Relaxed surfaces of CsFNa2P6Mg6Th4N4 (I4/mmm)

Miller indices refer to the conventional cell with roughly a = 4.2 Å, c = 56.1 Å. A slab's termination, or an adsorbate's site, needn't be the most stable one. Unless it was free, the lattice is the bulk crystal's, which may come from another functional.

A (001) slab (1 Cs, 1 F, 6 Mg, 4 N, 2 Na, 6 P and 4 Th atoms), relaxed in r2SCAN+rVV10 with the first 15 atoms held:
24
Lattice="4.1501 0 0 0 4.1501 0 0 0 41.9197" pbc="T T F"
Mg 2.075 0 13.194
Mg 0 2.075 13.194
P 0 0 14.709
Th 2.075 2.075 16.563
N 2.075 0 17.676
N 0 2.075 17.676
Th 0 0 18.79
P 2.075 2.075 20.638
Mg 2.075 0 22.149
Mg 0 2.075 22.149
P 0 0 23.66
Th 2.075 2.075 25.508
N 2.075 0 26.622
N 0 2.075 26.622
Th 0 0 27.735
Cs 2.075 2.075 8.137
F 0 0 8.415
Na 0 0 10.632
P 2.075 2.075 11.682
P 2.075 2.075 29.587
Mg 2.075 0 31.101
Mg 0 2.075 31.101
P 0 0 32.627
Na 2.075 2.075 33.607

A (107) slab (6 Cs, 6 F, 36 Mg, 24 N, 12 Na, 36 P and 24 Th atoms), relaxed in r2SCAN+rVV10 with the first 54 atoms held:
144
Lattice="8.3003 0 0 -2.0751 31.4706 0 0 0 27.4249" pbc="T T F"
Th 2.075 20.212 11.689
Th 6.225 20.212 11.689
Cs 2.075 29.555 11.872
Cs 6.225 29.555 11.872
Th 0 7.428 12.054
Th 4.15 7.428 12.054
Mg 0 3.481 12.34
Mg 4.15 3.481 12.34
Th 0 17.278 12.501
Th 4.15 17.278 12.501
N 2.075 8.415 12.568
N 6.225 8.415 12.568
Na 0 26.488 12.615
Na 4.15 26.488 12.615
Mg 0 13.341 12.792
Mg 4.15 13.341 12.792
P 2.075 4.825 13.04
P 6.225 4.825 13.04
N 2.075 18.266 13.016
N 6.225 18.266 13.016
Mg 0 23.201 13.244
Mg 4.15 23.201 13.244
P 0 1.184 13.484
P 4.15 1.184 13.484
P 2.075 14.681 13.49
P 6.225 14.681 13.49
F 0 28.597 13.712
F 4.15 28.597 13.712
P 0 11.043 13.935
P 4.15 11.043 13.935
P 2.075 24.54 13.94
P 6.225 24.54 13.94
Mg 2.075 2.523 14.181
Mg 6.225 2.523 14.181
N 0 7.458 14.409
N 4.15 7.458 14.409
P 0 20.899 14.385
P 4.15 20.899 14.385
Mg 2.075 12.383 14.633
Mg 6.225 12.383 14.633
Na 0 30.707 14.81
Na 4.15 30.707 14.81
Th 2.075 8.446 14.923
Th 6.225 8.446 14.923
N 0 17.309 14.856
N 4.15 17.309 14.856
Mg 2.075 22.243 15.084
Mg 6.225 22.243 15.084
Th 2.075 18.297 15.37
Th 6.225 18.297 15.37
Cs 2.075 27.64 15.553
Cs 6.225 27.64 15.553
Th 0 5.512 15.736
Th 4.15 5.512 15.736
Cs 0.002 0.203 8.114
Mg 0 5.412 8.616
Mg 4.15 5.391 8.61
Th -0.001 9.185 8.605
Th 4.15 9.182 8.606
N 2.074 10.039 8.935
N 6.224 10.039 8.935
Th -0.001 18.967 9.042
Th 4.15 18.967 9.042
P 2.077 6.734 9.089
P 6.222 6.734 9.089
Mg 0 15.151 9.075
Mg 4.15 15.151 9.075
Na 0.015 28.233 9.269
Na 4.135 28.233 9.268
N 2.074 19.808 9.37
N 6.225 19.808 9.371
P 2.075 16.495 9.536
P 6.225 16.495 9.536
Mg 0.003 25.009 9.524
Mg 4.147 25.009 9.524
P 0 3.167 9.784
P 4.15 3.154 9.781
F -0.142 30.398 9.917
F 4.292 30.399 9.915
P 2.075 26.372 9.991
P 6.225 26.369 9.954
P 0 12.914 10.294
P 4.15 12.914 10.294
Mg 2.083 4.443 10.426
Mg 6.216 4.443 10.426
P 0 22.763 10.737
P 4.15 22.763 10.737
N 0 9.364 10.773
N 4.15 9.364 10.773
Na 2.19 1.165 10.931
Na 6.109 1.165 10.928
Mg 2.075 14.239 10.905
Mg 6.225 14.239 10.905
Th 2.075 10.427 11.233
Th 6.225 10.427 11.233
N 0 19.176 11.212
N 4.15 19.176 11.213
Mg 6.225 24.083 11.349
Mg 2.075 24.083 11.364
Mg 0 1.641 16.061
Mg 4.15 1.641 16.076
N 2.075 6.548 16.212
N 6.225 6.548 16.212
Th 0 15.297 16.192
Th 4.151 15.297 16.192
Mg 0 11.485 16.52
Mg 4.15 11.485 16.52
Na -0.115 24.559 16.494
Na 4.266 24.559 16.497
P 2.075 2.961 16.688
P 6.225 2.961 16.688
N 2.075 16.36 16.652
N 6.225 16.36 16.651
Mg -0.008 21.281 16.999
Mg 4.159 21.281 16.999
P 2.075 12.81 17.131
P 6.225 12.81 17.13
P 6.225 30.822 17.434
F 0.142 26.797 17.508
F 4.009 26.796 17.51
P 2.075 30.825 17.471
P 2.075 22.557 17.641
P 6.226 22.57 17.644
Mg 2.072 0.715 17.901
Mg 6.229 0.715 17.901
P 0 9.229 17.889
P 4.15 9.229 17.889
N 0.001 5.916 18.055
N 4.151 5.916 18.054
Na -0.015 28.962 18.156
Na 4.165 28.962 18.157
Mg 6.226 10.573 18.35
P -0.002 18.99 18.336
P 4.153 18.99 18.336
Th 2.076 6.757 18.383
Th 6.226 6.757 18.383
Mg 2.075 10.573 18.35
N 0.001 15.685 18.49
N 4.151 15.685 18.49
Th 2.076 16.539 18.82
Th 6.226 16.542 18.819
Mg 2.076 20.312 18.809
Mg 6.226 20.333 18.815
Cs 2.073 25.521 19.311

A (107) slab (3 Cs, 3 F, 18 Mg, 12 N, 6 Na, 18 P and 12 Th atoms), relaxed in r2SCAN+rVV10 with the first 26 atoms held:
72
Lattice="4.1501 0 0 -2.0751 31.4706 0 0 0 27.2421" pbc="T T F"
Th 2.075 20.212 11.689
Cs 2.075 29.555 11.872
Th 0 7.428 12.054
Mg 0 3.481 12.34
Th 0 17.278 12.501
N 2.075 8.415 12.568
Na 0 26.488 12.615
Mg 0 13.341 12.792
P 2.075 4.825 13.04
N 2.075 18.266 13.016
Mg 0 23.201 13.244
P 0 1.184 13.484
P 2.075 14.681 13.49
F 0 28.597 13.712
P 0 11.043 13.935
P 2.075 24.54 13.94
Mg 2.075 2.523 14.181
N 0 7.458 14.409
P 0 20.899 14.385
Mg 2.075 12.383 14.633
Na 0 30.707 14.81
Th 2.075 8.446 14.923
N 0 17.309 14.856
Mg 2.075 22.243 15.084
Th 2.075 18.297 15.37
Cs 2.075 27.64 15.553
Cs 0 0.182 8.132
Mg 0 5.404 8.585
Th 0 9.216 8.61
N 2.075 10.041 8.94
Th 0 18.966 9.037
P 2.075 6.709 9.057
Mg 0 15.134 9.069
Na 0 28.123 9.199
N 2.075 19.797 9.361
P 2.075 16.47 9.522
Mg 0 24.971 9.511
F 0 30.438 9.676
P 0 3.132 9.766
P 2.075 26.379 9.923
P 0 12.884 10.296
Mg 2.075 4.462 10.424
P 0 22.755 10.708
N 0 9.357 10.774
Mg 2.075 14.231 10.905
Na 2.075 1.294 11.19
N 0 19.168 11.205
Th 2.075 10.438 11.253
Mg 2.075 24.068 11.392
Th 0 5.46 15.808
Mg 0 1.63 16.097
N 2.075 6.529 16.234
Th 0 15.306 16.205
Mg 0 11.477 16.521
P 2.075 2.978 16.663
N 2.075 16.351 16.651
Mg 0 21.287 16.996
P 2.075 12.784 17.13
Na 0 24.64 17.198
F 0 26.918 17.392
P 2.075 30.868 17.445
P 2.075 22.528 17.65
Mg 2.075 0.716 17.916
P 0 9.213 17.899
N 0 5.907 18.085
Na 0 28.919 18.239
P 0 18.962 18.32
Th 2.075 6.783 18.399
Mg 2.075 10.572 18.355
N 0 15.68 18.494
Th 2.075 16.56 18.822
Mg 2.075 20.315 18.812

A (105) slab (3 Cs, 3 F, 18 Mg, 12 N, 6 Na, 18 P and 12 Th atoms), relaxed in r2SCAN+rVV10 with the first 34 atoms held:
72
Lattice="4.1501 0 0 -2.0751 29.7835 0 0 0 30.1195" pbc="T T F"
N 2.075 11.494 12.464
P 2.075 17.834 12.606
Na 0 24.061 12.707
Th 0 0.62 12.85
Mg 0 6.579 12.851
N 2.075 1.663 13.238
P 2.075 7.995 13.377
P 0 14.276 13.498
Mg 2.075 26.522 13.621
Cs 2.075 21.109 13.823
Mg 2.075 15.696 14.025
P 0 27.943 14.149
P 0 4.439 14.269
N 0 10.771 14.409
Mg 2.075 5.856 14.796
Th 2.075 11.815 14.797
Na 0 18.157 14.94
P 2.075 24.385 15.041
N 0 0.94 15.183
Th 2.075 1.985 15.571
Mg 0 25.8 15.566
F 0 20.386 15.768
Th 0 9.004 15.966
Mg 0 14.973 15.97
N 2.075 10.048 16.354
P 2.075 16.388 16.496
Na 0 22.615 16.597
Mg 0 5.133 16.741
Th 2.075 28.957 16.74
N 2.075 0.218 17.128
P 2.075 6.55 17.267
P 0 12.83 17.388
Mg 2.075 25.077 17.512
Cs 2.075 19.663 17.714
Mg 0 17.941 8.22
P 2.075 19.137 8.742
Cs 2.075 22.607 9.573
P 0 15.544 9.704
Mg 2.075 16.972 10.035
P 0 5.684 10.513
N 0 12.189 10.641
Mg 2.075 6.929 10.787
Th 2.075 13.24 10.908
Na 0 19.632 10.893
P 2.075 25.823 11.19
N 0 2.351 11.406
Mg 0 26.997 11.537
Th 2.075 3.374 11.718
F 0 21.912 11.732
Mg 0 16.467 12.046
Th 0 10.479 12.116
Mg 2.075 14.133 17.824
P 0 26.538 18.017
N 0 9.408 18.266
P 0 3.046 18.381
Th 2.075 10.422 18.603
Na 0 17.028 18.583
Mg 2.075 4.483 18.816
N 2.075 29.388 19.034
P 2.075 22.978 19.175
Th 2.075 0.651 19.368
F 0 19.029 19.501
Mg 0 24.461 19.587
Th 0 7.7 19.821
N 2.075 8.728 20.102
Na 0 21.197 20.183
Th 2.075 27.725 20.612
Mg 0 4.207 20.903
N 0 28.742 20.89
P 2.075 5.478 21.114
Mg 2.075 24.199 21.659
P 0 25.459 21.884

A (105) slab (6 Cs, 6 F, 36 Mg, 24 N, 12 Na, 36 P and 24 Th atoms), relaxed in r2SCAN+rVV10 with the first 58 atoms held:
144
Lattice="8.3003 0 0 -2.0751 29.7835 0 0 0 28.0505" pbc="T T F"
Mg 2.075 0.353 11.878
Mg 6.225 0.353 11.878
Th 2.075 6.322 11.883
Th 6.225 6.322 11.883
F 0 24.723 12.08
F 4.15 24.723 12.08
Th 0 13.341 12.278
Th 4.15 13.341 12.278
Mg 0 19.31 12.282
Mg 4.15 19.31 12.282
N 2.075 14.386 12.666
N 6.225 14.386 12.666
P 2.075 20.725 12.808
P 6.225 20.725 12.808
Na 0 26.953 12.909
Na 4.15 26.953 12.909
Th 0 3.511 13.052
Th 4.15 3.511 13.052
Mg 0 9.47 13.053
Mg 4.15 9.47 13.053
N 2.075 4.555 13.44
N 6.225 4.555 13.44
P 2.075 10.887 13.579
P 6.225 10.887 13.579
P 0 17.167 13.699
P 4.15 17.167 13.699
Mg 2.075 29.414 13.823
Mg 6.225 29.414 13.823
Cs 2.075 24.001 14.025
Cs 6.225 24.001 14.025
Mg 2.075 18.587 14.227
Mg 6.225 18.587 14.227
P 2.075 1.05 14.351
P 6.225 1.05 14.351
P 0 7.331 14.471
P 4.15 7.331 14.471
N 0 13.663 14.611
N 4.15 13.663 14.611
Mg 2.075 8.747 14.998
Mg 6.225 8.747 14.998
Th 2.075 14.707 14.999
Th 6.225 14.707 14.999
Na 0 21.048 15.142
Na 4.15 21.048 15.142
P 2.075 27.276 15.243
P 6.225 27.276 15.243
N 0 3.832 15.385
N 4.15 3.832 15.385
Th 2.075 4.876 15.773
Th 6.225 4.876 15.773
Mg 0 28.691 15.768
Mg 4.15 28.691 15.768
F 0 23.278 15.97
F 4.15 23.278 15.97
Th 0 11.896 16.168
Th 4.15 11.896 16.168
Mg 0 17.864 16.172
Mg 4.15 17.864 16.172
Mg 0 20.699 8.392
Mg 4.15 20.689 8.397
F 0 26.448 8.482
Th 0 14.502 8.597
Th 4.15 14.503 8.597
N 2.075 15.393 8.786
N 6.225 15.393 8.786
P 2.077 21.889 8.859
P 6.223 21.89 8.86
Mg 0 10.739 9.128
Mg 4.15 10.739 9.127
Na 0 28.317 9.302
Th 0 4.876 9.366
Th 4.15 4.876 9.366
P 2.075 12.127 9.404
P 6.225 12.127 9.404
Na 4.15 28.438 9.354
N 2.075 5.712 9.605
N 6.225 5.71 9.607
Cs 2.028 25.132 9.766
Cs 6.27 25.133 9.767
Mg 0.016 1.202 9.917
Mg 4.134 1.202 9.917
P 0 18.402 9.921
P 4.15 18.4 9.921
P 6.225 2.45 10.132
P 2.075 2.485 10.222
Mg 2.075 19.836 10.268
Mg 6.225 19.836 10.268
P 0 8.684 10.642
P 4.15 8.684 10.642
N 0 15.021 10.71
N 4.15 15.021 10.71
Th 2.074 16.19 10.963
Th 6.226 16.19 10.962
Mg 2.075 10.09 11.064
Mg 6.225 10.09 11.064
Na 0 22.387 11.175
Na 4.151 22.416 11.161
P 2.082 28.784 11.197
P 6.218 28.784 11.197
N -0.001 5.229 11.512
N 4.151 5.229 11.512
N 2.074 12.988 16.539
N 6.226 12.988 16.539
P 2.068 19.217 16.853
P 6.233 19.217 16.853
Na 0 25.585 16.889
Na 4.15 25.614 16.875
Mg 0 8.127 16.986
Mg 4.15 8.128 16.986
Th -0.001 2.028 17.088
Th 4.151 2.028 17.088
N 2.075 3.196 17.34
N 6.225 3.197 17.341
P 2.075 9.534 17.409
P 6.225 9.534 17.408
P 4.15 15.732 17.828
Mg 2.075 28.165 17.782
Mg 6.226 28.165 17.782
P 0 15.768 17.918
Mg 2.091 17.015 18.133
Mg 6.209 17.015 18.133
P 0 29.601 18.129
P 4.15 29.599 18.129
Cs 2.122 22.869 18.284
Cs 6.18 22.868 18.283
N 0 12.508 18.443
N 4.15 12.505 18.445
P 0 6.091 18.647
P 4.15 6.091 18.647
Th 2.075 13.342 18.685
Th 6.225 13.342 18.685
Na 0 19.563 18.696
Na 4.15 19.684 18.749
Mg 2.075 7.478 18.923
Mg 6.225 7.478 18.923
P 2.073 26.112 19.191
P 6.228 26.112 19.191
N 0 2.824 19.264
N 4.151 2.824 19.264
Th 2.075 3.715 19.453
Th 6.225 3.716 19.454
F 4.15 21.553 19.569
Mg 0 27.312 19.653
Mg 4.15 27.302 19.658

A (103) slab (3 Cs, 3 F, 18 Mg, 12 N, 6 Na, 18 P and 12 Th atoms), relaxed in r2SCAN+rVV10 with the first 30 atoms held:
72
Lattice="4.1501 0 0 -2.0751 28.6036 0 0 0 29.99" pbc="T T F"
Th 2.075 16.819 12.483
Na 0 27.763 12.797
P 0 9.44 12.964
Mg 0 20.107 13.216
Mg 2.075 10.915 13.293
Mg 0 1.723 13.369
P 2.075 21.58 13.545
P 2.075 3.201 13.699
Th 0 14.193 14.024
N 0 6.098 14.344
N 2.075 15.28 14.266
Cs 2.075 24.991 14.305
Th 2.075 7.185 14.587
P 0 18.176 14.912
P 2.075 28.401 15.066
Mg 2.075 19.655 15.242
Mg 0 10.463 15.318
Mg 2.075 1.271 15.394
P 2.075 11.938 15.647
Na 0 22.218 15.813
Th 0 4.559 16.127
N 0 14.829 16.291
F 0 24.539 16.331
N 2.075 5.646 16.37
Th 2.075 15.915 16.534
Na 0 26.86 16.848
P 0 8.537 17.014
Mg 2.075 10.011 17.343
Mg 0 19.203 17.267
Mg 0 0.819 17.42
N 0 16.617 8.398
Th 2.075 17.554 8.723
P 0 9.938 8.965
Mg 2.075 11.21 8.984
Mg 0 21.365 9.084
P 2.075 22.556 9.455
Cs 2.075 26.083 9.867
Th 0 14.932 10.11
N 2.075 16.03 10.27
N 0 6.834 10.449
Th 2.075 7.872 10.584
P 0 19.117 10.674
P 0 0.726 11.047
Mg 0 11.223 11.111
Mg 2.075 20.658 11.103
Mg 2.075 1.937 11.243
P 2.075 12.769 11.285
Na 0 23.271 11.648
F 0 25.522 12.1
Th 0 5.362 12.197
N 0 15.736 12.216
N 2.075 6.442 12.368
P 2.075 2.342 17.698
P 2.075 20.68 17.669
Th 0 13.412 18.09
N 2.075 14.305 18.137
N 0 5.309 18.336
Cs 2.075 24.179 18.3
Th 2.075 6.402 18.514
P 0 17.217 18.792
Mg 2.075 18.381 19.218
P 2.075 27.604 19.355
Mg 0 9.937 19.472
Mg 2.075 0.518 19.558
P 2.075 11.163 19.565
Na 0 21.583 19.555
Th 0 3.901 20.142
F 0 23.738 20.153
N 2.075 4.94 20.263
Na 0 25.942 20.583
Mg 0 0.551 21.646
P 2.075 1.83 21.69

A (101) slab (3 Cs, 3 F, 18 Mg, 12 N, 6 Na, 18 P and 12 Th atoms), relaxed in r2SCAN+rVV10 with the first 26 atoms held:
72
Lattice="4.1501 0 0 -2.0751 27.995 0 0 0 28.5465" pbc="T T F"
Mg 2.075 4.683 12.079
Th 0 8.042 12.329
N 2.075 9.153 12.411
P 0 12.106 12.631
Mg 2.075 13.613 12.743
Th 0 16.962 12.992
N 2.075 18.073 13.074
P 0 21.033 13.294
Mg 2.075 22.543 13.407
Na 0 25.162 13.601
F 0 27.534 13.777
Na 2.075 1.91 13.954
Mg 0 4.529 14.148
P 2.075 6.039 14.261
N 0 8.999 14.481
Th 2.075 10.11 14.563
Mg 0 13.459 14.812
P 2.075 14.966 14.924
N 0 17.92 15.144
Th 2.075 19.03 15.226
Mg 0 22.39 15.476
P 2.075 23.895 15.588
Cs 2.075 27.38 15.847
P 0 2.869 16.106
Mg 2.075 4.375 16.218
Th 0 7.734 16.467
Th 0 8.374 8.425
N 2.075 9.223 8.439
Mg 2.075 13.502 8.5
P 0 12.224 8.551
Th 0 17.203 9.113
N 2.075 18.074 9.096
P 0 21.135 9.225
Mg 2.075 22.413 9.161
Na 0 25.571 9.779
Mg 0 4.942 9.944
P 2.075 6.258 9.891
F 0 27.785 9.866
Na 2.075 1.962 10.114
N 0 9.302 10.392
Th 2.075 10.469 10.418
Mg 0 13.694 10.591
P 2.075 15.191 10.618
N 0 18.207 11.047
Th 2.075 19.359 11.047
Mg 0 22.632 11.244
P 2.075 24.151 11.244
P 0 3.187 11.792
Cs 2.075 27.633 11.815
N 2.075 8.889 16.481
P 0 11.87 16.906
Mg 2.075 13.372 16.951
Th 0 16.647 17.198
N 2.075 17.796 17.175
P 0 20.844 17.62
Mg 2.075 22.388 17.674
Na 0 25.057 17.963
F 0 27.323 18.149
P 2.075 5.89 18.231
Na 2.075 1.698 18.257
Mg 0 4.434 18.315
N 0 9.003 18.441
Th 2.075 9.863 18.434
Mg 0 13.558 19.039
P 2.075 14.831 18.991
N 0 17.946 19.125
Th 2.075 18.841 19.094
Mg 0 22.519 19.793
P 2.075 23.769 19.792
P 0 2.793 20.221
Mg 2.075 4.091 20.341
Cs 2.075 27.31 20.451

A (101) slab (6 Cs, 6 F, 36 Mg, 24 N, 12 Na, 36 P and 24 Th atoms), relaxed in r2SCAN+rVV10 with the first 50 atoms held:
144
Lattice="8.3003 0 0 -2.0751 27.995 0 0 0 28.7962" pbc="T T F"
Cs 2.075 27.687 12.329
Cs 6.225 27.687 12.329
P 0 3.177 12.588
P 4.15 3.177 12.588
Mg 2.075 4.683 12.7
Mg 6.225 4.683 12.7
Th 0 8.042 12.949
Th 4.15 8.042 12.949
N 2.075 9.153 13.032
N 6.225 9.153 13.032
P 0 12.106 13.251
P 4.15 12.106 13.251
Mg 2.075 13.613 13.363
Mg 6.225 13.613 13.363
Th 0 16.962 13.612
Th 4.15 16.962 13.612
N 2.075 18.073 13.695
N 6.225 18.073 13.695
P 0 21.033 13.915
P 4.15 21.033 13.915
Mg 2.075 22.543 14.027
Mg 6.225 22.543 14.027
Na 0 25.162 14.222
Na 4.15 25.162 14.222
F 0 27.534 14.398
F 4.15 27.534 14.398
Na 2.075 1.91 14.574
Na 6.225 1.91 14.574
Mg 0 4.529 14.769
Mg 4.15 4.529 14.769
P 2.075 6.039 14.881
P 6.225 6.039 14.881
N 0 8.999 15.101
N 4.15 8.999 15.101
Th 2.075 10.11 15.184
Th 6.225 10.11 15.184
Mg 0 13.459 15.433
Mg 4.15 13.459 15.433
P 2.075 14.966 15.545
P 6.225 14.966 15.545
N 0 17.92 15.764
N 4.15 17.92 15.764
Th 2.075 19.03 15.847
Th 6.225 19.03 15.847
Mg 0 22.39 16.097
Mg 4.15 22.39 16.097
P 2.075 23.895 16.208
P 6.225 23.895 16.208
Cs 2.075 27.38 16.467
Cs 6.225 27.38 16.467
Cs 0.024 0.047 7.853
P 4.151 3.311 8.382
P 0.002 3.353 8.375
Mg 2.093 4.579 8.393
Mg 6.211 4.579 8.394
Th 0 8.233 9.085
Th 4.151 8.235 9.083
N 2.075 9.127 9.053
N 6.226 9.128 9.053
Mg 2.075 13.509 9.125
Mg 6.225 13.509 9.125
P 0 12.238 9.176
P 4.15 12.238 9.176
Th 0 17.188 9.739
Th 4.15 17.188 9.739
N 2.075 18.068 9.715
N 6.225 18.069 9.715
P 0.001 21.149 9.836
P 4.15 21.149 9.836
Mg 2.075 22.42 9.782
Mg 6.225 22.419 9.784
Na 6.128 1.981 10.15
Na 2.177 1.988 10.161
F -0.153 27.678 10.176
F 4.315 27.674 10.169
Na 0.01 25.483 10.406
Na 4.14 25.483 10.405
Mg 0.001 4.682 10.511
Mg 4.151 4.692 10.502
P 2.074 6.237 10.568
P 6.229 6.237 10.568
N 0 9.28 11.003
N 4.15 9.279 11.002
Th 2.075 10.426 10.983
Th 6.225 10.426 10.984
Mg 0 13.691 11.219
Mg 4.15 13.691 11.219
P 2.075 15.202 11.253
P 6.225 15.202 11.253
N 0 18.211 11.666
N 4.15 18.211 11.666
Th 2.075 19.353 11.663
Th 6.225 19.353 11.664
Mg 0 22.621 11.871
Mg 4.151 22.621 11.871
P 6.225 24.148 11.874
P 2.075 24.153 11.882
P 0 2.919 16.915
P 4.15 2.924 16.922
Mg 2.075 4.451 16.925
Mg 6.225 4.451 16.925
Th 0 7.719 17.133
Th 4.15 7.719 17.132
N 2.075 8.861 17.13
N 6.225 8.861 17.13
P 0 11.87 17.543
P 4.15 11.87 17.543
Mg 2.075 13.381 17.577
Mg 6.225 13.381 17.577
Th 0 16.646 17.813
Th 4.15 16.646 17.813
N 2.075 17.792 17.794
N 6.225 17.793 17.794
P 0.001 20.835 18.228
P 4.147 20.835 18.228
Mg 2.074 22.39 18.285
Mg 6.224 22.38 18.294
Na 2.065 1.589 18.39
Na 6.235 1.589 18.391
Na -0.102 25.085 18.635
Na 4.248 25.091 18.646
F 0.153 27.389 18.62
F 3.985 27.393 18.627
Mg 0 4.652 19.014
Mg 4.15 4.653 19.012
P 2.074 5.923 18.96
P 6.226 5.923 18.961
N 0 9.004 19.081
N 4.15 9.003 19.081
Th 2.075 9.884 19.057
Th 6.225 9.884 19.057
P 2.075 14.834 19.62
P 6.225 14.834 19.62
Mg 0 13.563 19.671
Mg 4.15 13.563 19.671
N 0 17.945 19.743
N 4.149 17.944 19.743
Th 2.075 18.839 19.712
Th 6.225 18.837 19.714
Mg -0.018 22.493 20.403
Mg 4.165 22.494 20.402
P 2.073 23.719 20.421
P 6.224 23.761 20.414
Cs 2.052 27.025 20.943
